Relaxed structures: antimonene on GaGeTe

In the stack, the two sheets are strained by up to about 3% to share a cell.

The stack (Ga14Ge14Sb14Te14), relaxed in r2SCAN+rVV10:
56
Lattice="10.7427 0 0 5.3713 9.3034 0 0 0 27.726" pbc="T T F"
Te 4.604 0.886 7.003
Te 11.51 2.215 7.003
Te 7.674 3.544 7.003
Te 3.837 4.873 7.002
Te 10.743 6.202 7.002
Te 6.906 7.531 7.003
Te 13.812 8.86 7.003
Ga 2.302 0.443 8.26
Ga 9.208 1.772 8.26
Ga 5.371 3.101 8.26
Ga 12.277 4.43 8.26
Ga 8.441 5.759 8.26
Ga 4.604 7.088 8.26
Ga 11.51 8.417 8.26
Ge 2.302 0.443 10.686
Ge 9.208 1.772 10.686
Ge 5.372 3.101 10.685
Ge 12.277 4.43 10.686
Ge 8.441 5.759 10.686
Ge 4.604 7.088 10.686
Ge 11.51 8.418 10.685
Ge 0 0 11.482
Ge 6.905 1.329 11.482
Ge 3.07 2.659 11.482
Ge 9.975 3.986 11.481
Ge 6.139 5.316 11.482
Ge 13.044 6.646 11.481
Ge 9.208 7.975 11.481
Ga 0 -0.001 13.913
Ga 6.906 1.329 13.912
Ga 3.07 2.658 13.912
Ga 9.975 3.986 13.911
Ga 6.139 5.317 13.912
Ga 13.046 6.646 13.911
Ga 9.206 7.976 13.912
Te 4.603 0.887 15.178
Te 11.516 2.215 15.172
Te 7.674 3.54 15.176
Te 3.839 4.878 15.172
Te 10.74 6.2 15.16
Te 6.905 7.529 15.177
Te 13.808 8.863 15.176
Sb 6.451 1.058 19.086
Sb 10.279 2.387 19.092
Sb 3.378 3.708 19.092
Sb 7.214 5.045 19.089
Sb 11.056 6.374 19.102
Sb 14.891 7.698 19.088
Sb 7.986 9.033 19.087
Sb 0.31 0.17 20.725
Sb 4.149 1.497 20.73
Sb 7.98 2.83 20.73
Sb 11.82 4.154 20.732
Sb 4.913 5.484 20.728
Sb 8.748 6.817 20.729
Sb 12.591 8.148 20.731
